Relaxed structures: P4/mmm CoPt(101) on P63/mmc Ru(0001)

1 cell of CoPt(101) on 2 of Ru(0001), with [010] along [11-20]; the film is strained by +2.2% and +1.0% in the plane and −1.8% along its normal. The learned potential PET-MAD placed the film on the substrate, for up to three pairs of terminations. DFT then relaxed up to 6 Å on each side of the interface, with the rest of the substrate held and the rest of the film rigid, and the same atoms of each slab alone.

The strained slab of P4/mmm CoPt(101) alone (6 Co and 6 Pt atoms), relaxed in r2SCAN+rVV10:
12
Lattice="2.6992 0 0 0 4.6751 0 0 0 24" pbc="T T F"
Pt 2.697 1.588 6.642
Co 1.333 3.837 6.724
Co 1.356 2.248 8.776
Pt 0.006 4.618 8.795
Co 1.353 0.688 10.927
Pt 2.697 3.035 10.925
Pt 2.697 1.438 13.065
Co 1.347 3.776 13.065
Co 1.347 2.18 15.194
Pt 2.697 4.517 15.194
Co 1.347 0.584 17.324
Pt 2.697 2.921 17.324
